Relaxed surfaces of Zn2Sc2O5 (R3m)

Miller indices refer to the conventional cell with roughly a = 3.4 Å, c = 34.6 Å. A slab's termination, or an adsorbate's site, needn't be the most stable one. Unless it was free, the lattice is the bulk crystal's, which may come from another functional.

A (11-20) slab (50 O, 20 Sc and 20 Zn atoms), relaxed in r2SCAN with the first 36 atoms held:
90
Lattice="5.7874 0 0 1.9291 11.3549 0 0 0 29.9361" pbc="T T F"
Zn 2.894 0.009 12.462
O 0.965 0.629 12.462
Sc 0.965 2.751 12.462
O 2.894 2.763 12.462
O 0.965 4.886 12.462
Zn 2.894 5.483 12.462
O 2.894 7.438 12.462
Sc 6.752 8.414 12.462
O 4.823 9.412 12.462
Zn 5.787 0.009 14.133
O 3.858 0.629 14.133
Sc 3.858 2.751 14.133
O 5.787 2.763 14.133
O 3.858 4.886 14.133
Zn 5.787 5.483 14.133
O 5.787 7.438 14.133
Sc 3.858 8.414 14.133
O 1.929 9.412 14.133
Zn 2.894 0.009 15.803
O 0.965 0.629 15.803
Sc 0.965 2.751 15.803
O 2.894 2.763 15.803
O 0.965 4.886 15.803
Zn 2.894 5.483 15.803
O 2.894 7.438 15.803
Sc 6.752 8.414 15.803
O 4.823 9.412 15.803
Zn 5.787 0.009 17.474
O 3.858 0.629 17.474
Sc 3.858 2.751 17.474
O 5.787 2.763 17.474
O 3.858 4.886 17.474
Zn 5.787 5.483 17.474
O 5.787 7.438 17.474
Sc 3.858 8.414 17.474
O 1.929 9.412 17.474
Sc 3.943 2.744 7.197
O 5.833 2.763 7.227
O 3.778 4.787 7.43
O 3.818 0.699 7.481
O 5.582 7.441 7.703
O 2.09 9.451 7.723
Zn 5.448 5.562 7.831
Zn 7.411 11.266 7.835
Sc 3.843 8.464 7.897
Sc 0.964 2.76 8.925
O 2.951 2.76 8.971
Zn 2.843 0.129 9.119
O 0.924 4.899 9.135
Zn 2.849 5.378 9.081
O 0.928 0.654 9.166
O 2.884 7.376 9.247
Sc 6.743 8.383 9.157
O 4.824 9.49 9.272
Sc 3.858 2.756 10.711
O 5.816 2.785 10.719
Zn 5.767 0.027 10.842
O 3.845 0.64 10.806
O 3.83 4.886 10.786
Zn 5.761 5.452 10.841
O 5.776 7.42 10.851
Sc 3.855 8.418 10.929
O 1.924 9.418 10.854
Sc 6.749 8.418 19.007
Zn 2.873 0.027 19.094
O 0.951 0.64 19.13
Zn 2.867 5.452 19.095
O 2.882 7.42 19.085
O 4.818 9.418 19.082
Sc 0.964 2.756 19.225
O 2.922 2.785 19.217
O 0.936 4.886 19.15
O 5.778 7.376 20.689
O 1.93 9.49 20.664
Zn 5.737 0.129 20.817
O 3.821 0.654 20.77
O 3.818 4.899 20.802
Sc 3.849 8.383 20.779
Zn 5.742 5.378 20.855
Sc 3.858 2.76 21.011
O 5.844 2.76 20.965
Sc 6.737 8.464 22.039
Zn 2.554 5.562 22.105
Zn 4.517 11.266 22.101
O 2.689 7.441 22.233
O 4.984 9.451 22.213
O 0.924 0.699 22.456
O 0.885 4.787 22.506
Sc 1.049 2.744 22.739
O 2.94 2.763 22.709
